Relaxed crystal structures

ZnRuN2 (I-42d), relaxed in r2SCAN:
{"group": "I-42d", "cell": {"a": 4.512, "c": 9.322}, "sites": [["Zn", "4a", 0, 0, 0], ["Ru", "4b", 0, 0, 0.5], ["N", "8d", 0.2697, 0.25, 0.125]]}

ZnAlTaO5 (Cc), relaxed in r2SCAN:
{"group": "Cc", "cell": {"a": 10.349, "b": 4.954, "c": 6.911, "beta": 111.45}, "sites": [["Al", "4a", 0, 0.021, 0], ["Zn", "4a", 0.3492, 0.0025, 0.7574], ["Ta", "4a", 0.6344, -0.012, 0.7582], ["O", "4a", 0.9337, 0.3496, 0.0595], ["O", "4a", 0.1013, 0.3024, 0.4717], ["O", "4a", 0.3211, 0.3743, 0.8601], ["O", "4a", 0.6763, 0.3101, 0.6346], ["O", "4a", 0.0128, 0.8314, 0.2499]]}

ZnTiSiO5 (Cc), relaxed in r2SCAN:
{"group": "Cc", "cell": {"a": 10.079, "b": 4.807, "c": 6.648, "beta": 111.32}, "sites": [["Si", "4a", 0, 0.0186, 0], ["Zn", "4a", 0.3479, 0.0097, 0.7511], ["Ti", "4a", 0.6362, -0.0068, 0.7562], ["O", "4a", 0.9314, 0.3326, 0.0497], ["O", "4a", 0.0922, 0.2936, 0.4705], ["O", "4a", 0.3253, 0.3863, 0.8645], ["O", "4a", 0.6694, 0.3198, 0.6288], ["O", "4a", 0.008, 0.8454, 0.2479]]}

ZnTiGeO5 (Cc), no spin, relaxed in r2SCAN:
{"group": "Cc", "cell": {"a": 10.206, "b": 4.947, "c": 6.844, "beta": 110.97}, "sites": [["Ge", "4a", 0, 0.0139, 0], ["Zn", "4a", 0.3525, 0.0094, 0.7614], ["Ti", "4a", 0.6366, 0.0025, 0.7474], ["O", "4a", 0.9308, 0.3403, 0.0551], ["O", "4a", 0.0957, 0.31, 0.4676], ["O", "4a", 0.3187, 0.378, 0.8585], ["O", "4a", 0.6766, 0.3218, 0.6391], ["O", "4a", 0.0097, 0.8271, 0.2497]]}

ZnAlMoO4 (P-4m2), relaxed in r2SCAN:
{"group": "P-4m2", "cell": {"a": 5.872, "c": 8.29}, "sites": [["Zn", "1b", 0.5, 0.5, 0], ["Zn", "1d", 0, 0, 0.5], ["Zn", "2g", 0, 0.5, 0.7053], ["Mo", "4j", 0.2207, 0, 0.89], ["Al", "4k", 0.7482, 0.5, 0.3741], ["O", "4j", 0.2669, 0, 0.1355], ["O", "4j", 0.2828, 0, 0.6309], ["O", "4k", 0.7134, 0.5, 0.6049], ["O", "4k", 0.7657, 0.5, 0.1446]]}

ZnMo2O4 (F-43m), no spin, relaxed in r2SCAN:
{"group": "F-43m", "cell": {"a": 8.545}, "sites": [["Zn", "4b", 0.5, 0.5, 0.5], ["Zn", "4c", 0.25, 0.25, 0.25], ["Mo", "16e", 0.8906, 0.8906, 0.8906], ["O", "16e", 0.1276, 0.1276, 0.1276], ["O", "16e", 0.6354, 0.6354, 0.6354]]}

ZnAlMoO4 (R3m), relaxed in r2SCAN:
{"group": "R3m", "cell": {"a": 5.847, "c": 29.025}, "sites": [["Mo", "3a", 0, 0, 0.945], ["Mo", "9b", 0.147, 0.853, 0.0189], ["Al", "3a", 0, 0, 0.4374], ["Al", "9b", 0.1678, 0.8322, 0.5187], ["Zn", "3a", 0, 0, 0.1339], ["Zn", "3a", 0, 0, 0.6118], ["Zn", "3a", 0, 0, 0.2474], ["Zn", "3a", 0, 0, 0.7514], ["O", "3a", 0, 0, 0.0678], ["O", "9b", 0.8233, 0.1767, 0.9783], ["O", "3a", 0, 0, 0.5495], ["O", "9b", 0.8543, 0.1457, 0.4814], ["O", "3a", 0, 0, 0.3157], ["O", "3a", 0, 0, 0.8195], ["O", "9b", 0.8171, 0.1829, 0.2235], ["O", "9b", 0.816, 0.184, 0.7298]]}

ZnAlReO3N (P-4m2), relaxed in r2SCAN:
{"group": "P-4m2", "cell": {"a": 5.885, "c": 8.243}, "sites": [["Zn", "1b", 0.5, 0.5, 0], ["Zn", "1d", 0, 0, 0.5], ["Zn", "2g", 0, 0.5, 0.7175], ["Re", "4j", 0.2191, 0, 0.8905], ["Al", "4k", 0.7472, 0.5, 0.3763], ["N", "4j", 0.2565, 0, 0.1333], ["O", "4j", 0.2833, 0, 0.633], ["O", "4k", 0.7141, 0.5, 0.6056], ["O", "4k", 0.7712, 0.5, 0.144]]}

ZnTaReON3 (P-4m2), relaxed in r2SCAN:
{"group": "P-4m2", "cell": {"a": 6.126, "c": 8.489}, "sites": [["Zn", "1b", 0.5, 0.5, 0], ["Zn", "1d", 0, 0, 0.5], ["Zn", "2g", 0, 0.5, 0.7342], ["Re", "4j", 0.2116, 0, 0.8918], ["Ta", "4k", 0.7571, 0.5, 0.3745], ["N", "4j", 0.2482, 0, 0.1299], ["N", "4j", 0.2711, 0, 0.6416], ["N", "4k", 0.727, 0.5, 0.612], ["O", "4k", 0.7774, 0.5, 0.1245]]}

ZnReSiO2N2 (P-4m2), relaxed in r2SCAN:
{"group": "P-4m2", "cell": {"a": 5.832, "c": 8.218}, "sites": [["Zn", "1b", 0.5, 0.5, 0], ["Zn", "1d", 0, 0, 0.5], ["Zn", "2g", 0, 0.5, 0.714], ["Re", "4j", 0.2195, 0, 0.8884], ["Si", "4k", 0.7323, 0.5, 0.3832], ["N", "4j", 0.2598, 0, 0.1305], ["O", "4j", 0.2913, 0, 0.6316], ["N", "4k", 0.7156, 0.5, 0.606], ["O", "4k", 0.7667, 0.5, 0.1556]]}

Zn3Al5Re4O11N5 (R3m), relaxed in r2SCAN:
{"group": "R3m", "cell": {"a": 5.856, "c": 28.711}, "sites": [["Re", "3a", 0, 0, 0.9453], ["Re", "9b", 0.1459, 0.8541, 0.0191], ["Al", "3a", 0, 0, 0.4397], ["Al", "9b", 0.1626, 0.8374, 0.5221], ["Zn", "3a", 0, 0, 0.133], ["Al", "3a", 0, 0, 0.6168], ["Zn", "3a", 0, 0, 0.2475], ["Zn", "3a", 0, 0, 0.7543], ["N", "3a", 0, 0, 0.0663], ["N", "9b", 0.8266, 0.1734, 0.9786], ["N", "3a", 0, 0, 0.5558], ["O", "9b", 0.8539, 0.1461, 0.4819], ["O", "3a", 0, 0, 0.3188], ["O", "3a", 0, 0, 0.8218], ["O", "9b", 0.8155, 0.1845, 0.2265], ["O", "9b", 0.8148, 0.1852, 0.729]]}

Zn3Re4Si5O6N10 (R3m), no spin, relaxed in r2SCAN:
{"group": "R3m", "cell": {"a": 5.776, "c": 28.413}, "sites": [["Re", "3a", 0, 0, 0.9445], ["Re", "9b", 0.1488, 0.8512, 0.019], ["Si", "3a", 0, 0, 0.4438], ["Si", "9b", 0.1647, 0.8353, 0.5182], ["Zn", "3a", 0, 0, 0.1346], ["Si", "3a", 0, 0, 0.6186], ["Zn", "3a", 0, 0, 0.2512], ["Zn", "3a", 0, 0, 0.7573], ["N", "3a", 0, 0, 0.0672], ["N", "9b", 0.8223, 0.1777, 0.9775], ["N", "3a", 0, 0, 0.5593], ["N", "9b", 0.8549, 0.1451, 0.4849], ["N", "3a", 0, 0, 0.3198], ["N", "3a", 0, 0, 0.8243], ["O", "9b", 0.8142, 0.1858, 0.2261], ["O", "9b", 0.8115, 0.1885, 0.732]]}

Zn3Re4Si5O6N10 (Cm), no spin, relaxed in r2SCAN:
{"group": "Cm", "cell": {"a": 10.114, "b": 5.702, "c": 10.239, "beta": 111.06}, "sites": [["Re", "2a", 0.9445, 0, 0.8335], ["Re", "2a", 0.171, 0, 0.0504], ["Re", "4b", 0.9489, 0.2248, 0.05], ["Zn", "2a", 0.4436, 0, 0.3202], ["Zn", "2a", 0.6807, 0, 0.5708], ["Zn", "2a", 0.7652, 0, 0.2625], ["Si", "4b", 0.4248, 0.2433, 0.5841], ["Si", "2a", 0.1416, 0, 0.3865], ["Si", "2a", 0.6193, 0, 0.853], ["Si", "2a", 0.2491, 0, 0.7466], ["N", "2a", 0.0806, 0, 0.2012], ["N", "2a", 0.8007, 0, 0.9261], ["N", "4b", 0.0691, 0.2694, 0.9302], ["N", "2a", 0.5441, 0, 0.6727], ["N", "2a", 0.3315, 0, 0.4585], ["N", "2a", 0.3122, 0, 0.9352], ["N", "2a", 0.0515, 0, 0.6825], ["N", "4b", 0.3191, 0.2475, 0.6912], ["O", "4b", 0.5763, 0.264, 0.4306], ["O", "2a", 0.8447, 0, 0.4721], ["O", "2a", 0.5553, 0, 0.1726], ["O", "4b", 0.8216, 0.2638, 0.1691]]}

Zn3Re4Si5O6N10 (R3m), relaxed in PBEsol:
{"group": "R3m", "cell": {"a": 5.739, "c": 28.558}, "sites": [["Re", "3a", 0, 0, 0.9445], ["Re", "9b", 0.1498, 0.8502, 0.0182], ["Zn", "3a", 0, 0, 0.4404], ["Si", "9b", 0.1671, 0.8329, 0.5184], ["Si", "3a", 0, 0, 0.1337], ["Si", "3a", 0, 0, 0.6172], ["Zn", "3a", 0, 0, 0.2499], ["Zn", "3a", 0, 0, 0.755], ["N", "3a", 0, 0, 0.07], ["N", "9b", 0.8221, 0.1779, 0.9764], ["N", "3a", 0, 0, 0.5564], ["N", "9b", 0.8351, 0.1649, 0.4879], ["N", "3a", 0, 0, 0.3173], ["N", "3a", 0, 0, 0.8225], ["O", "9b", 0.8122, 0.1878, 0.2262], ["O", "9b", 0.8229, 0.1771, 0.7246]]}

Zn3Re4Si5O6N10 (Pm), relaxed in PBEsol:
{"group": "Pm", "cell": {"a": 5.785, "b": 5.738, "c": 8.167, "beta": 90.36}, "sites": [["Re", "1a", 0.223, 0, 0.889], ["Re", "1a", 0.7784, 0, 0.8907], ["Re", "2c", 0.007, 0.2226, 0.1151], ["Si", "1b", -0.0101, 0.5, 0.7249], ["Si", "1a", 0.4966, 0, 0.2863], ["Si", "1b", 0.2561, 0.5, 0.3851], ["Si", "2c", 0.5004, 0.7585, 0.6237], ["Zn", "1b", 0.7429, 0.5, 0.3861], ["Zn", "1a", 0.0055, 0, 0.5149], ["Zn", "1b", 0.5079, 0.5, 0.0026], ["N", "1a", 0.2753, 0, 0.1389], ["N", "1a", 0.7385, 0, 0.1479], ["N", "2c", 0.0017, 0.2674, 0.865], ["N", "1b", 0.7118, 0.5, 0.6399], ["N", "1b", 0.2581, 0.5, 0.6148], ["N", "2c", 0.4802, 0.7417, 0.396], ["N", "1a", 0.2859, 0, 0.6465], ["N", "1a", 0.7175, 0, 0.6409], ["O", "2c", 0.0297, 0.2791, 0.3614], ["O", "1b", 0.7862, 0.5, 0.129], ["O", "1b", 0.2396, 0.5, 0.1484], ["O", "2c", 0.4992, 0.7711, 0.8631]]}

Zn3Ge5Re4O6N10 (R3m), relaxed in PBEsol:
{"group": "R3m", "cell": {"a": 5.903, "c": 29.076}, "sites": [["Re", "3a", 0, 0, 0.9455], ["Re", "9b", 0.1491, 0.8509, 0.0178], ["Zn", "3a", 0, 0, 0.4377], ["Ge", "9b", 0.1666, 0.8334, 0.5179], ["Ge", "3a", 0, 0, 0.1317], ["Ge", "3a", 0, 0, 0.6183], ["Zn", "3a", 0, 0, 0.2524], ["Zn", "3a", 0, 0, 0.752], ["N", "3a", 0, 0, 0.0663], ["N", "9b", 0.8276, 0.1724, 0.9778], ["N", "3a", 0, 0, 0.5557], ["N", "9b", 0.8389, 0.1611, 0.4847], ["N", "3a", 0, 0, 0.3192], ["N", "3a", 0, 0, 0.8202], ["O", "9b", 0.8137, 0.1863, 0.2296], ["O", "9b", 0.8227, 0.1773, 0.7232]]}

ZnReSiO2N2 (Cm), relaxed in PBEsol:
{"group": "Cm", "cell": {"a": 10.072, "b": 5.825, "c": 10.022, "beta": 109.53}, "sites": [["Re", "2a", 0.9445, 0, 0.8335], ["Re", "2a", 0.1634, 0, 0.0564], ["Re", "4b", 0.9408, 0.222, 0.0542], ["Zn", "2a", 0.4389, 0, 0.3251], ["Zn", "2a", 0.6708, 0, 0.5531], ["Zn", "2a", 0.754, 0, 0.2608], ["Zn", "2a", 0.2439, 0, 0.726], ["Si", "4b", 0.4295, 0.2433, 0.5592], ["Si", "2a", 0.1176, 0, 0.4036], ["Si", "2a", 0.6119, 0, 0.8522], ["N", "2a", 0.064, 0, 0.2052], ["N", "2a", 0.7958, 0, 0.9266], ["N", "4b", 0.0644, 0.2654, 0.9326], ["N", "2a", 0.5376, 0, 0.6742], ["N", "2a", 0.3077, 0, 0.463], ["N", "4b", 0.5444, 0.2613, 0.4526], ["O", "2a", 0.3136, 0, 0.9497], ["O", "2a", 0.039, 0, 0.6823], ["O", "4b", 0.3328, 0.2736, 0.6855], ["O", "2a", 0.8279, 0, 0.4671], ["O", "2a", 0.5439, 0, 0.1714], ["O", "4b", 0.809, 0.2671, 0.1703]]}

Zn3Ge5Re4O6N10 (R3m), relaxed in r2SCAN:
{"group": "R3m", "cell": {"a": 5.903, "c": 29.103}, "sites": [["Re", "3a", 0, 0, 0.9455], ["Re", "9b", 0.1487, 0.8513, 0.0176], ["Zn", "3a", 0, 0, 0.4373], ["Ge", "9b", 0.1667, 0.8333, 0.5178], ["Ge", "3a", 0, 0, 0.1319], ["Ge", "3a", 0, 0, 0.618], ["Zn", "3a", 0, 0, 0.2517], ["Zn", "3a", 0, 0, 0.752], ["N", "3a", 0, 0, 0.0666], ["N", "9b", 0.8271, 0.1729, 0.9775], ["N", "3a", 0, 0, 0.5556], ["N", "9b", 0.8386, 0.1614, 0.4849], ["N", "3a", 0, 0, 0.3187], ["N", "3a", 0, 0, 0.8204], ["O", "9b", 0.8137, 0.1863, 0.2291], ["O", "9b", 0.8229, 0.1771, 0.7232]]}

Zn3Ge5Re4O6N10 (Cm), relaxed in r2SCAN:
{"group": "Cm", "cell": {"a": 10.219, "b": 5.911, "c": 10.277, "beta": 109.57}, "sites": [["Re", "2a", 0.9455, 0, 0.8365], ["Re", "2a", 0.1658, 0, 0.0522], ["Re", "4b", 0.944, 0.2218, 0.0519], ["Zn", "2a", 0.4337, 0, 0.3128], ["Zn", "2a", 0.6914, 0, 0.5725], ["Zn", "2a", 0.7529, 0, 0.2519], ["Ge", "4b", 0.4338, 0.2468, 0.573], ["Ge", "2a", 0.1327, 0, 0.3909], ["Ge", "2a", 0.6167, 0, 0.8527], ["Ge", "2a", 0.2538, 0, 0.7493], ["N", "2a", 0.0671, 0, 0.198], ["N", "2a", 0.8044, 0, 0.9325], ["N", "4b", 0.0659, 0.2602, 0.9341], ["N", "2a", 0.5509, 0, 0.6667], ["N", "2a", 0.3259, 0, 0.4503], ["N", "2a", 0.3153, 0, 0.9466], ["N", "2a", 0.0506, 0, 0.6848], ["N", "4b", 0.3244, 0.2599, 0.6941], ["O", "4b", 0.5571, 0.2558, 0.4414], ["O", "2a", 0.8296, 0, 0.4573], ["O", "2a", 0.5453, 0, 0.172], ["O", "4b", 0.8127, 0.2659, 0.1682]]}
